Relaxed structures from a DFT study of the aqueous half-reaction [Ir(NH3)2(H2O)4]⁴⁺ + e⁻ ⇌ [Ir(NH3)2(H2O)4]³⁺

They can include metastable forms and fragments. Learned potentials proposed many of the starting structures.

A dissolved species (14 H, 1 Ir, 2 N and 4 O atoms, charge +4, doublet), relaxed in B3LYP-D4 in a continuum of water:
21
pbc="F F F"
Ir 0.052 0.03 -0.073
N -0.392 1.156 1.574
H -0.462 0.571 2.419
H -1.29 1.648 1.465
H 0.339 1.863 1.736
N -1.763 -0.931 0.067
H -1.877 -1.638 -0.672
H -2.545 -0.268 -0.018
H -1.862 -1.41 0.972
O -0.741 1.426 -1.213
O 0.575 -1.041 -1.726
O 1.862 1.074 -0.18
O 0.846 -1.337 1.109
H -0.238 2.236 -1.441
H -1.427 1.238 -1.888
H 1.524 -1.046 -1.963
H 0.205 -1.93 -1.897
H 2.211 1.171 -1.088
H 2.59 0.704 0.356
H 1.76 -1.227 1.446
H 0.632 -2.289 1.014

A dissolved species (14 H, 1 Ir, 2 N and 4 O atoms, charge +4, doublet), relaxed in B3LYP-D4 in a continuum of water:
21
pbc="F F F"
Ir 0.028 -0.061 -0.066
N -0.768 -0.189 1.828
H -0.894 -1.166 2.125
H -0.161 0.27 2.521
H -1.689 0.268 1.875
N -0.16 1.977 -0.023
H -1.15 2.258 0.025
H 0.251 2.407 -0.863
H 0.313 2.378 0.799
O 1.841 0.131 0.682
O 0.255 -2.094 -0.152
O 0.852 0.138 -1.973
O -1.776 -0.217 -0.834
H 2.165 -0.449 1.403
H -1.937 0.003 -1.776
H 1.178 -0.689 -2.378
H 0.878 -2.449 -0.817
H 0.269 0.557 -2.636
H 2.581 0.416 0.105
H 0.357 -2.622 0.665
H -2.435 -0.867 -0.51

A dissolved species (14 H, 1 Ir, 2 N and 4 O atoms, charge +4, doublet), relaxed in B3LYP-D4 in a continuum of water:
21
pbc="F F F"
Ir -0.007 0.093 0.036
N 1.418 -1.364 0.329
H 2.352 -0.955 0.465
H 1.208 -1.933 1.161
H 1.473 -2.002 -0.477
N -1.496 -1.303 0.171
H -1.476 -1.777 1.086
H -2.424 -0.871 0.062
H -1.395 -2.028 -0.553
O 1.441 1.526 -0.102
O 0.056 -0.21 -1.912
O -0.116 0.389 1.979
O -1.492 1.544 -0.202
H 1.182 2.4 -0.456
H 0.902 -0.333 -2.391
H -1.182 2.467 -0.128
H -0.841 0.931 2.356
H 2.33 1.308 -0.446
H -0.608 0.213 -2.497
H 0.678 0.42 2.554
H -2.003 1.486 -1.033

A dissolved species (14 H, 1 Ir, 2 N and 4 O atoms, charge +4, doublet), relaxed in B3LYP-D4 in a continuum of water:
21
pbc="F F F"
Ir 0.003 -0.068 -0.05
N -0.749 1.85 -0.01
H -0.015 2.545 -0.199
H -1.154 2.072 0.91
H -1.488 1.982 -0.713
N 1.418 0.431 1.335
H 0.991 0.812 2.192
H 1.974 -0.395 1.596
H 2.063 1.147 0.97
O -1.375 -0.658 -1.429
O -1.192 -0.592 1.43
O 1.237 0.457 -1.495
O 0.794 -2.004 -0.018
H -2.23 -0.197 -1.536
H -1.52 -1.619 -1.532
H -1.091 -1.468 1.858
H -2.126 -0.298 1.469
H 1.966 -0.133 -1.78
H 0.97 1.056 -2.225
H 0.116 -2.708 -0.027
H 1.41 -2.212 -0.747

A dissolved species (14 H, 1 Ir, 2 N and 4 O atoms, charge +4, doublet), relaxed in B3LYP-D4 in a continuum of water:
21
pbc="F F F"
Ir 0.042 0.034 0.071
N 1.037 -0.843 -1.484
H 0.525 -1.662 -1.842
H 1.157 -0.188 -2.27
H 1.97 -1.155 -1.182
N -1.53 0.516 -1.169
H -2.281 0.997 -0.655
H -1.94 -0.325 -1.598
H -1.232 1.137 -1.933
O -0.878 0.883 1.678
O 1.678 -0.475 1.273
O 0.928 1.739 -0.351
O -0.817 -1.7 0.459
H -1.852 0.936 1.742
H 0.437 2.574 -0.504
H -1.784 -1.781 0.599
H 2.058 0.282 1.761
H 1.848 1.919 -0.066
H -0.518 0.663 2.561
H -0.338 -2.387 0.968
H 1.489 -1.163 1.942

A dissolved species (14 H, 1 Ir, 2 N and 4 O atoms, charge +4, doublet), relaxed in B3LYP-D4 in a continuum of water:
21
pbc="F F F"
Ir 0.068 -0.051 -0.031
N -1.393 -0.286 1.401
H -1.679 -1.27 1.491
H -2.234 0.262 1.171
H -1.066 0.025 2.326
N 0.224 1.938 0.413
H -0.648 2.442 0.198
H 0.424 2.082 1.413
H 0.986 2.37 -0.128
O 1.462 -0.433 1.306
O -1.312 0.381 -1.372
O 1.584 0.238 -1.442
O -0.02 -2.031 -0.522
H 1.364 -1.129 1.989
H -1.07 0.762 -2.242
H -0.863 -2.524 -0.459
H 2.219 -0.504 -1.49
H 2.408 -0.27 1.106
H 0.434 -2.299 -1.345
H 1.279 0.397 -2.357
H -2.165 -0.099 -1.427

A dissolved species (14 H, 1 Ir, 2 N and 4 O atoms, charge +4, doublet), relaxed in B3LYP-D4 in a continuum of water:
21
pbc="F F F"
Ir -0.024 0.076 -0.039
N -0.944 -1.493 0.926
H -0.653 -2.398 0.53
H -0.709 -1.506 1.927
H -1.969 -1.438 0.851
N 1.806 -0.569 0.607
H 2.56 0.023 0.234
H 1.867 -0.55 1.636
H 1.986 -1.538 0.308
O -1.821 0.759 -0.723
O 0.975 1.623 -1.035
O -0.203 1.177 1.584
O 0.209 -1.015 -1.665
H 0.754 -0.678 -2.408
H -1.803 1.412 -1.451
H 0.457 2.055 -1.742
H -0.995 1.149 2.161
H 1.317 2.339 -0.465
H -2.563 0.143 -0.886
H -0.487 -1.621 -1.994
H 0.239 2.05 1.645

A dissolved species (14 H, 1 Ir, 2 N and 4 O atoms, charge +4, doublet), relaxed in B3LYP-D4 in a continuum of water:
21
pbc="F F F"
Ir 0.054 0.077 -0.035
N -1.617 -0.757 -0.867
H -2.463 -0.233 -0.6
H -1.748 -1.73 -0.557
H -1.558 -0.755 -1.895
N -0.685 -0.299 1.852
H -0.745 -1.31 2.039
H -1.629 0.093 1.967
H -0.088 0.116 2.58
O 0.916 -1.696 -0.078
O 0.719 0.499 -1.975
O -0.84 1.83 -0.048
O 1.745 0.916 0.729
H 2.093 0.654 1.605
H 1.418 1.18 -2.028
H 1.337 -2.024 -0.9
H -0.91 2.405 0.743
H 2.5 1.036 0.119
H 1.343 -2.095 0.709
H 1.041 -0.266 -2.49
H -0.881 2.361 -0.871

A dissolved species with 12 outer waters (38 H, 1 Ir, 2 N and 16 O atoms, charge +4, doublet), relaxed in B3LYP-D4 in a continuum of water:
57
pbc="F F F"
Ir -0.071 -1.211 -1.381
N 1.406 -2.1 -0.257
H 2.291 -1.583 -0.312
H 1.148 -2.147 0.734
H 1.603 -3.059 -0.569
N -1.241 -2.905 -1.25
H -1.617 -3.05 -0.307
H -2.045 -2.862 -1.884
H -0.705 -3.749 -1.493
O 1.133 0.514 -1.494
O 0.791 -1.979 -3.118
O -0.926 -0.485 0.35
O -1.622 -0.274 -2.474
H 0.59 1.294 -1.766
H 1.644 -1.492 -3.314
H -1.518 0.711 -2.406
H -1.927 -0.492 0.244
H 1.86 0.387 -2.156
H 0.188 -1.835 -3.895
H -0.685 0.48 0.52
H -1.588 -0.522 -3.431
O -0.954 4.558 6.518
H -0.452 3.707 6.019
H -1.69 4.835 5.931
O 4.657 -1.845 -1.56
H 4.772 -1.432 -0.689
H 4.283 -2.72 -1.368
O -1.259 1.577 3.491
H -1.084 0.6 3.429
H -2.211 1.665 3.657
O 0.174 2.639 5.478
H 1.029 2.903 5.098
H -0.358 2.247 4.725
O 1.219 -4.579 -2.054
H 1.551 -5.36 -2.522
H 1.217 -3.858 -2.713
O -3.471 -0.614 -0.284
H -4.044 0.129 -0.04
H -3.253 -0.473 -1.225
O -0.912 2.249 -1.848
H -1.024 3.107 -2.284
H -0.99 2.407 -0.883
O 2.965 -0.49 -3.168
H 3.424 -0.131 -3.943
H 3.646 -0.955 -2.613
O -1.125 -1.359 -4.903
H -0.91 -0.829 -5.688
H -1.712 -2.065 -5.218
O -0.575 -1.022 3.095
H -1.168 -1.714 3.427
H -0.679 -1.042 2.12
O 0.405 6.005 5.711
H 0.865 5.388 5.107
H -0.237 6.477 5.145
O -0.476 2.046 0.909
H 0.465 2.278 0.957
H -0.793 2.031 1.847
